Crystal record: Fr2Na3Cl5 (C2/m)

This crystal was built from Fr2Na3I5 (C2/m; itself a constructed crystal) by replacing I by Cl.

How was it computed?
The geometry is from PBEsol (our DFT code, 480 eV cutoff) under symmetry constraints. Values from the hybrid HSE06 (our DFT code) and the machine-learned potential PET-MAD-S 1.6 follow a separate relaxation.

Computing times, on virtual CPUs of a shared AMD EPYC server
Method | k-points | One run
PBEsol (our DFT code) | 6×6×6 | 2.4 min on 1 CPU
HLE17 (VASP) | 6×6×6 | not given
r2SCAN (our DFT code) | 6×6×6 | 87 s on 1 CPU
HISS (our DFT code) | 4×4×4 | 81 s on 4 CPUs
HSE06 (our DFT code) | 4×4×4 | 67 s on 4 CPUs
PET-MAD-S 1.6 | n/a | under 1 s on 1 CPU
One run is the wall time to compute the 10-atom cell from scratch, at fixed geometry with those k-points, plus any analysis of its bands, orbitals and charges, which differs between methods. Semilocal runs correct the energies, forces and stresses of HISS (our DFT code) and HSE06 (our DFT code) for a coarse k-mesh, and a single run's time leaves them out.

The HSE06 k-mesh is coarse, which can put its gap about 0.05 eV off.

Where are the atoms?
data_Fr2Na3Cl5
_symmetry_space_group_name_H-M 'C2/m'
_symmetry_Int_Tables_number 12
_cell_length_a 15.29
_cell_length_b 4.447
_cell_length_c 10.861
_cell_angle_alpha 90
_cell_angle_beta 124.77
_cell_angle_gamma 90
loop_
_atom_site_label
_atom_site_fract_x
_atom_site_fract_y
_atom_site_fract_z
Na1 0 0 0
Na2 0.6165 0 0.3788
Cl1 0 0.5 0.5
Cl2 0.1884 0 0.3201
Cl3 0.4292 0 0.0928
Fr1 0.1754 0 0.7706

Fr has 7 Cl at 3.43 to 3.55 Å.

What is known of its stability?
At 0 K, PBEsol finds no imaginary vibration at the zone centre.

What does the calculation predict?
Band gap (eV): PBEsol gives 4.34, HSE06 gives 5.65
Formation energy (eV/atom): PBEsol gives −1.856, HSE06 gives −1.937, PET-MAD-S 1.6 gives −2.085
Volume per atom (Å³): PBEsol gives 30.33, HSE06 gives 31.81, PET-MAD-S 1.6 gives 31.23
Bulk modulus (GPa): PET-MAD-S 1.6 gives 19
Harmonic-mean electron mass (m_e): HSE06 gives 0.381
Shear modulus (GPa): PET-MAD-S 1.6 gives 8

In PBEsol the gap is nearly direct; the valence edge is mainly Cl p; the conduction edge is mainly Fr s, Na s and Cl s.